Relaxed crystal structures

HgO (P3221), relaxed in r2SCAN+rVV10:
{"group": "P3_221", "cell": {"a": 3.567, "c": 8.733}, "sites": [["Hg", "3a", 0.2426, 0, "2/3"], ["O", "3b", 0.537, 0, "1/6"]]}

HgO (Fm-3m), relaxed in r2SCAN+rVV10:
{"group": "Fm-3m", "cell": {"a": 4.834}, "sites": [["Hg", "4a", 0, 0, 0], ["O", "4b", 0.5, 0.5, 0.5]]}

HgO (P63/mmc), relaxed in r2SCAN+rVV10:
{"group": "P6_3/mmc", "cell": {"a": 3.287, "c": 5.967}, "sites": [["Hg", "2c", "1/3", "2/3", 0.25], ["O", "2a", 0, 0, 0]]}

HgO (Cmcm), relaxed in r2SCAN+rVV10:
{"group": "Cmcm", "cell": {"a": 5.637, "b": 3.658, "c": 6.337}, "sites": [["Hg", "4a", 0, 0, 0], ["O", "4c", 0, 0.3413, 0.25]]}

HgO (Pm-3m), relaxed in r2SCAN+rVV10:
{"group": "Pm-3m", "cell": {"a": 2.964}, "sites": [["Hg", "1a", 0, 0, 0], ["O", "1b", 0.5, 0.5, 0.5]]}

HgO (I41md), relaxed in r2SCAN+rVV10:
{"group": "I4_1md", "cell": {"a": 3.125, "c": 11.458}, "sites": [["Hg", "4a", 0, 0, 0], ["O", "4a", 0, 0, 0.4089]]}

HgO (P63/mmc), relaxed in r2SCAN+rVV10:
{"group": "P6_3/mmc", "cell": {"a": 3.35, "c": 5.912}, "sites": [["Hg", "2a", 0, 0, 0], ["O", "2c", "1/3", "2/3", 0.25]]}

HgO (Pbcm), relaxed in r2SCAN+rVV10:
{"group": "Pbcm", "cell": {"a": 3.314, "b": 6.451, "c": 6.339}, "sites": [["Hg", "4a", 0, 0, 0], ["O", "4d", 0.2806, 0.1308, 0.25]]}
